Crystal record: LaPt3Au (Imm2)

This crystal was modelled from LaAu4 (I4/mmm; itself a constructed crystal) by replacing 75% of the Au by Pt in an ordered pattern.

We optimised the atoms and lattice with plane-wave PBEsol, keeping the symmetry. For comparison we relaxed it with the hybrid HSE06, the machine-learned potential PET-MAD-S 1.6 and r2SCAN.

Computing times, on virtual CPUs of a shared AMD EPYC server
Method | k-points | One run
PBEsol | 9×9×9 | 64 s on 1 CPU
r2SCAN | 9×9×9 | 56 s on 1 CPU
HSE06 | 7×7×7 | 78 s on 4 CPUs
PET-MAD-S 1.6 | n/a | under 1 s on 1 CPU
One run is the wall time to compute the 5-atom cell from scratch, at fixed geometry with those k-points, plus any analysis of its bands, orbitals and charges, which differs between methods.

A machine-learned potential finds that this structure, once disturbed, distorts and gains at least 149 meV per atom. HSE06 tends to make a metal's bands too wide and its moments too large, so a GGA is often nearer to measurement. The density of states is a broadened average over interpolated bands, and can be 20% or more from the value at the Fermi level itself.

{"space_group": "Imm2 (No. 44)", "abc_angstrom": [4.63, 6.317, 6.566], "angles": [90, 90, 90], "sites": [["La", "2a", 0, 0, 0.9925], ["Pt", "4d", 0, 0.2016, 0.5014], ["Pt", "2b", 0, 0.5, 0.1998], ["Au", "2b", 0.5, 0, 0.3048]]}

Property | PBEsol | HSE06 | PET-MAD-S 1.6 | r2SCAN
Formation energy (eV/atom) | −0.477 | −0.600 | −0.620 | −0.582
Volume per atom (Å³) | 19.20 | 19.72 | 19.73 | 19.82
Bulk modulus (GPa) | 154 | n/a | n/a | n/a
Density of states within 0.4 eV of E_F (states/eV per atom) | 0.84 | 0.50 | n/a | 0.80
Shear modulus (GPa) | 21 | n/a | n/a | n/a
Debye temperature from elasticity (K) | 145 | n/a | n/a | n/a

It has no band gap in PBEsol, and the states at the Fermi level are mainly Pt d. It has none in HSE06 either.

At 0 K, PBEsol finds no imaginary vibration at the zone centre, though r2SCAN finds a vibration that is very soft or unstable.